Relaxed structures: K8Na3Tl13

In K8Na3Tl13, one K atom in 8 (12-fold site) was replaced by Sr, Cs or Ba. All runs used one cell of 24 atoms, in which the atoms and the lattice relaxed.

K8Na3Tl13 (R-3m), relaxed in r2SCAN+SOC:
{"group": "R-3m", "cell": {"a": 11.074, "c": 23.17}, "sites": [["K", "6c", 0, 0, 0.2397], ["K", "18h", 0.0664, 0.5332, 0.081], ["Na", "9d", 0, 0.5, 0.5], ["Tl", "3a", 0, 0, 0], ["Tl", "18h", 0.0042, 0.5021, 0.3573], ["Tl", "18h", 0.1089, 0.2178, 0.106]]}

Sr substituting for K (12-fold site) in K8Na3Tl13 (R-3m), 1 in 8, relaxed in r2SCAN:
{"group": "R3m", "cell": {"a": 11.202, "c": 22.877}, "sites": [["K", "3a", 0, 0, 0.7589], ["K", "9b", 0.0714, 0.5357, 0.0817], ["K", "9b", 0.2053, 0.4106, 0.2514], ["Na", "9b", 0.0071, 0.5036, 0.4987], ["Sr", "3a", 0, 0, 0.2364], ["Tl", "3a", 0, 0, 0.9999], ["Tl", "9b", 0.0034, 0.5017, 0.3575], ["Tl", "9b", 0.107, 0.214, 0.1075], ["Tl", "9b", 0.1704, 0.3407, 0.9766], ["Tl", "9b", 0.2179, 0.1089, 0.895]]}

Sr substituting for K (12-fold site) in K8Na3Tl13 (R-3m), 1 in 8, relaxed in PBEsol:
{"group": "R3m", "cell": {"a": 11.108, "c": 22.812}, "sites": [["K", "3a", 0, 0, 0.7579], ["K", "9b", 0.0724, 0.5362, 0.0816], ["K", "9b", 0.2053, 0.4107, 0.2515], ["Na", "9b", 0.0067, 0.5034, 0.4988], ["Sr", "3a", 0, 0, 0.2372], ["Tl", "3a", 0, 0, 0], ["Tl", "9b", 0.0025, 0.5012, 0.3576], ["Tl", "9b", 0.1065, 0.213, 0.1077], ["Tl", "9b", 0.1701, 0.3402, 0.9764], ["Tl", "9b", 0.2165, 0.1083, 0.8947]]}

Sr substituting for K (12-fold site) in K8Na3Tl13 (R-3m), 1 in 8, relaxed in r2SCAN+SOC:
{"group": "R3m", "cell": {"a": 11.149, "c": 22.664}, "sites": [["K", "3a", 0, 0, 0.7593], ["K", "9b", 0.0708, 0.5354, 0.082], ["K", "9b", 0.2053, 0.4106, 0.2513], ["Na", "9b", 0.0075, 0.5037, 0.4987], ["Sr", "3a", 0, 0, 0.2358], ["Tl", "3a", 0, 0, 0.9998], ["Tl", "9b", 0.0046, 0.5023, 0.3574], ["Tl", "9b", 0.1076, 0.2152, 0.1076], ["Tl", "9b", 0.1714, 0.3428, 0.9766], ["Tl", "9b", 0.219, 0.1095, 0.8949]]}

Cs substituting for K (12-fold site) in K8Na3Tl13 (R-3m), 1 in 8, relaxed in r2SCAN:
{"group": "R3m", "cell": {"a": 11.23, "c": 23.587}, "sites": [["Cs", "3a", 0, 0, 0.244], ["K", "3a", 0, 0, 0.7585], ["K", "9b", 0.0655, 0.5328, 0.0819], ["K", "9b", 0.2009, 0.4017, 0.2523], ["Na", "9b", 0.0025, 0.5012, 0.499], ["Tl", "3a", 0, 0, 0.9996], ["Tl", "9b", 0.0008, 0.5004, 0.3571], ["Tl", "9b", 0.0043, 0.5022, 0.6433], ["Tl", "9b", 0.1079, 0.2158, 0.1054], ["Tl", "9b", 0.2159, 0.1079, 0.8936]]}

Cs substituting for K (12-fold site) in K8Na3Tl13 (R-3m), 1 in 8, relaxed in PBEsol:
{"group": "R3m", "cell": {"a": 11.149, "c": 23.442}, "sites": [["Cs", "3a", 0, 0, 0.2445], ["K", "3a", 0, 0, 0.7575], ["K", "9b", 0.0677, 0.5338, 0.0825], ["K", "9b", 0.202, 0.4041, 0.2517], ["Na", "9b", 0.0026, 0.5013, 0.499], ["Tl", "3a", 0, 0, 0.9995], ["Tl", "9b", 0, 0.5, 0.3571], ["Tl", "9b", 0.0044, 0.5022, 0.6432], ["Tl", "9b", 0.1069, 0.2138, 0.1057], ["Tl", "9b", 0.2148, 0.1074, 0.8936]]}

Cs substituting for K (12-fold site) in K8Na3Tl13 (R-3m), 1 in 8, relaxed in r2SCAN+SOC:
{"group": "R3m", "cell": {"a": 11.18, "c": 23.379}, "sites": [["Cs", "3a", 0, 0, 0.244], ["K", "3a", 0, 0, 0.759], ["K", "9b", 0.0653, 0.5327, 0.0819], ["K", "9b", 0.2007, 0.4014, 0.2522], ["Na", "9b", 0.0022, 0.5011, 0.4991], ["Tl", "3a", 0, 0, 0.9997], ["Tl", "9b", 0.0021, 0.501, 0.3571], ["Tl", "9b", 0.0041, 0.5021, 0.6433], ["Tl", "9b", 0.1084, 0.2167, 0.1055], ["Tl", "9b", 0.2168, 0.1084, 0.8934]]}

Ba substituting for K (12-fold site) in K8Na3Tl13 (R-3m), 1 in 8, relaxed in r2SCAN:
{"group": "R3m", "cell": {"a": 11.249, "c": 23.046}, "sites": [["Ba", "3a", 0, 0, 0.2393], ["K", "3a", 0, 0, 0.758], ["K", "9b", 0.0707, 0.5353, 0.0823], ["K", "9b", 0.2063, 0.4125, 0.2514], ["Na", "9b", 0.0083, 0.5042, 0.4982], ["Tl", "3a", 0, 0, 0.9992], ["Tl", "9b", 0.0025, 0.5012, 0.3573], ["Tl", "9b", 0.1063, 0.2127, 0.1067], ["Tl", "9b", 0.1686, 0.3372, 0.9772], ["Tl", "9b", 0.2174, 0.1087, 0.8948]]}

Ba substituting for K (12-fold site) in K8Na3Tl13 (R-3m), 1 in 8, relaxed in PBEsol:
{"group": "R3m", "cell": {"a": 11.155, "c": 22.922}, "sites": [["Ba", "3a", 0, 0, 0.2398], ["K", "3a", 0, 0, 0.7568], ["K", "9b", 0.0718, 0.5359, 0.0823], ["K", "9b", 0.2063, 0.4126, 0.2513], ["Na", "9b", 0.008, 0.504, 0.4983], ["Tl", "3a", 0, 0, 0.9993], ["Tl", "9b", 0.0014, 0.5007, 0.3574], ["Tl", "9b", 0.1057, 0.2114, 0.1072], ["Tl", "9b", 0.1685, 0.337, 0.977], ["Tl", "9b", 0.2162, 0.1081, 0.8946]]}

Ba substituting for K (12-fold site) in K8Na3Tl13 (R-3m), 1 in 8, relaxed in r2SCAN+SOC:
{"group": "R3m", "cell": {"a": 11.195, "c": 22.828}, "sites": [["Ba", "3a", 0, 0, 0.2391], ["K", "3a", 0, 0, 0.7585], ["K", "9b", 0.07, 0.535, 0.0825], ["K", "9b", 0.2062, 0.4123, 0.2512], ["Na", "9b", 0.0085, 0.5042, 0.4982], ["Tl", "3a", 0, 0, 0.9991], ["Tl", "9b", 0.0037, 0.5018, 0.3572], ["Tl", "9b", 0.1069, 0.2138, 0.1068], ["Tl", "9b", 0.1693, 0.3386, 0.9772], ["Tl", "9b", 0.2185, 0.1093, 0.8946]]}
